Relaxed surfaces of Hf3Ta2Ge3C (P63/mcm)

Miller indices refer to the conventional cell with roughly a = 7.8 Å, c = 5.4 Å. A slab's termination, or an adsorbate's site, needn't be the most stable one. Unless it was free, the lattice is the bulk crystal's, which may come from another functional.

A (0001) slab (8 C, 24 Ge, 24 Hf and 16 Ta atoms), relaxed in r2SCAN:
72
Lattice="7.8121 0 0 0 13.531 0 0 0 25.9385" pbc="T T F"
Ta 7.807 4.542 7.742
Ta 3.91 11.249 7.731
C 0.037 0.002 8.468
Ge 3.196 0.032 8.635
Ge 2.393 4.075 8.629
Ge 7.035 6.831 8.642
Ge 2.309 9.406 8.589
Ge 6.255 10.69 8.624
Ge 6.163 2.787 8.674
Hf 0.95 1.782 9.026
Hf 1.051 11.803 9.014
Hf 5.847 13.47 9.03
Hf 4.88 5.128 9.136
Hf 1.948 6.747 9.135
Hf 4.841 8.43 9.141
Ta 3.914 2.264 10.091
Ta 7.798 9.002 10.115
C 0.019 13.528 10.071
C 3.892 6.768 10.199
Ta 7.811 4.55 10.301
Ta 3.911 11.233 10.284
Hf 1.866 0 11.596
Ge 4.636 0 11.576
Hf 6.877 1.623 11.599
Ge 1.593 2.753 11.588
Ge 5.483 4.02 11.623
Ge 0.74 6.783 11.636
Ge 5.506 9.498 11.629
Ge 1.579 10.77 11.584
Hf 6.879 11.909 11.599
Hf 2.966 5.146 11.675
Hf 5.782 6.763 11.674
Hf 2.973 8.388 11.678
C 7.808 -0.001 12.92
Ta 3.905 2.251 12.897
Ta 0.003 9.022 12.925
Ta 0.001 4.514 13.041
C 3.91 6.766 13.019
Ta 3.903 11.275 13.014
Hf 5.936 0.002 14.264
Hf 0.94 1.619 14.263
Ge 6.235 2.745 14.315
Hf 4.841 5.143 14.339
Hf 2.04 6.765 14.343
Hf 4.839 8.388 14.339
Ge 6.212 10.798 14.309
Hf 0.933 11.909 14.26
Ge 3.166 13.514 14.302
Ge 2.313 4.012 14.351
Ge 7.082 6.765 14.362
Ge 2.327 9.526 14.355
Ta 3.907 2.215 15.638
Ta 7.807 9.064 15.654
C 0.014 13.528 15.739
Ta 7.804 4.501 15.847
Ta 3.92 11.294 15.823
C 3.887 6.768 15.867
Hf 1.958 0.019 16.803
Hf 6.838 1.637 16.802
Hf 6.877 11.867 16.797
Hf 2.956 4.983 16.913
Hf 5.871 6.827 16.909
Hf 2.855 8.494 16.925
Ge 1.513 2.69 17.31
Ge 5.555 3.978 17.265
Ge 0.71 6.733 17.303
Ge 5.463 9.606 17.314
Ge 1.597 10.89 17.35
Ge 4.683 13.465 17.297
C 3.869 6.763 17.471
Ta 3.911 2.223 18.196
Ta 7.808 9.047 18.208

A (0001) slab with F added as an adsorbate (8 C, 1 F, 24 Ge, 24 Hf and 16 Ta atoms), relaxed in r2SCAN with the first 39 atoms held:
73
Lattice="7.8121 0 0 0 13.531 0 0 0 25.9385" pbc="T T F"
Ta 7.807 4.542 6.492
Ta 3.91 11.249 6.481
C 0.037 0.002 7.218
Ge 2.309 9.406 7.339
Ge 3.196 0.032 7.385
Ge 6.163 2.787 7.424
Ge 2.393 4.075 7.379
Ge 7.035 6.831 7.392
Ge 6.255 10.69 7.374
Hf 0.95 1.782 7.776
Hf 1.051 11.803 7.764
Hf 5.847 13.47 7.78
Hf 4.88 5.128 7.886
Hf 1.948 6.747 7.885
Hf 4.841 8.43 7.891
Ta 3.914 2.264 8.841
C 0.019 13.528 8.821
C 3.892 6.768 8.949
Ta 7.798 9.002 8.865
Ta 3.911 11.233 9.034
Ta 7.811 4.55 9.051
Hf 1.866 0 10.346
Ge 4.636 0 10.326
Hf 6.877 1.623 10.349
Ge 1.593 2.753 10.338
Ge 1.579 10.77 10.334
Hf 6.879 11.909 10.349
Ge 5.483 4.02 10.373
Hf 2.966 5.146 10.425
Ge 0.74 6.783 10.386
Hf 5.782 6.763 10.424
Hf 2.973 8.388 10.428
Ge 5.506 9.498 10.379
Ta 3.905 2.251 11.647
C 7.808 -0.001 11.67
Ta 0.003 9.022 11.675
Ta 0.001 4.514 11.791
C 3.91 6.766 11.769
Ta 3.903 11.275 11.764
Hf 5.938 0.008 13.016
Hf 0.945 1.617 13.016
Hf 0.931 11.909 13.016
Ge 3.166 13.512 13.046
Ge 6.24 2.745 13.067
Ge 2.31 4.013 13.108
Hf 4.835 5.14 13.093
Hf 2.037 6.766 13.093
Ge 7.08 6.761 13.115
Hf 4.836 8.387 13.093
Ge 2.329 9.527 13.107
Ge 6.209 10.8 13.06
Ta 3.908 2.214 14.329
Ta 7.803 9.062 14.402
C 0.018 13.528 14.499
Ta 7.802 4.498 14.61
C 3.884 6.765 14.622
Ta 3.917 11.304 14.579
Hf 6.869 11.87 15.548
Hf 1.97 0.017 15.554
Hf 6.846 1.648 15.561
Hf 2.95 4.979 15.677
Hf 5.866 6.819 15.663
Hf 2.855 8.496 15.677
Ge 1.551 2.662 16.031
Ge 5.516 3.958 15.968
Ge 0.706 6.733 16.048
Ge 4.695 13.521 16
Ge 5.464 9.601 16.054
Ge 1.591 10.891 16.102
C 3.859 6.758 16.225
Ta 7.808 9.047 16.96
Ta 3.92 2.242 17.099
F 3.923 2.249 18.988

A (0001) slab with F added as an adsorbate (8 C, 1 F, 24 Ge, 24 Hf and 16 Ta atoms), relaxed in r2SCAN with the first 39 atoms held:
73
Lattice="7.8121 0 0 0 13.531 0 0 0 25.9385" pbc="T T F"
Ta 7.807 4.542 6.492
Ta 3.91 11.249 6.481
C 0.037 0.002 7.218
Ge 2.309 9.406 7.339
Ge 3.196 0.032 7.385
Ge 6.163 2.787 7.424
Ge 2.393 4.075 7.379
Ge 7.035 6.831 7.392
Ge 6.255 10.69 7.374
Hf 0.95 1.782 7.776
Hf 1.051 11.803 7.764
Hf 5.847 13.47 7.78
Hf 4.88 5.128 7.886
Hf 1.948 6.747 7.885
Hf 4.841 8.43 7.891
Ta 3.914 2.264 8.841
C 0.019 13.528 8.821
C 3.892 6.768 8.949
Ta 7.798 9.002 8.865
Ta 3.911 11.233 9.034
Ta 7.811 4.55 9.051
Hf 1.866 0 10.346
Ge 4.636 0 10.326
Hf 6.877 1.623 10.349
Ge 1.593 2.753 10.338
Ge 1.579 10.77 10.334
Hf 6.879 11.909 10.349
Ge 5.483 4.02 10.373
Hf 2.966 5.146 10.425
Ge 0.74 6.783 10.386
Hf 5.782 6.763 10.424
Hf 2.973 8.388 10.428
Ge 5.506 9.498 10.379
Ta 3.905 2.251 11.647
C 7.808 -0.001 11.67
Ta 0.003 9.022 11.675
Ta 0.001 4.514 11.791
C 3.91 6.766 11.769
Ta 3.903 11.275 11.764
Hf 0.937 1.616 13.007
Hf 0.931 11.908 13.013
Hf 5.934 13.529 13.009
Ge 6.226 2.74 13.054
Ge 2.312 4.014 13.096
Hf 4.841 5.143 13.094
Hf 2.049 6.771 13.101
Ge 7.082 6.763 13.116
Hf 4.838 8.382 13.106
Ge 2.337 9.524 13.129
Ge 6.213 10.791 13.059
Ge 3.169 13.512 13.051
Ta 3.899 2.216 14.387
Ta 0.009 9.065 14.403
C 7.804 0.014 14.481
Ta 7.788 4.469 14.58
C 3.871 6.794 14.65
Ta 3.931 11.281 14.591
Hf 1.943 0.052 15.548
Hf 6.822 1.639 15.551
Hf 6.858 11.884 15.564
Hf 2.959 4.973 15.661
Hf 5.85 6.824 15.691
Ge 0.69 6.701 15.848
Hf 2.848 8.489 15.797
Ge 1.546 10.954 15.812
Ge 5.547 3.98 16.008
Ge 4.662 13.475 16.044
Ge 1.496 2.702 16.058
Ge 5.518 9.595 16.072
C 3.863 6.744 16.277
Ta 3.895 2.234 16.947
Ta 0.116 9.015 16.978
F 1.987 8.786 17.83
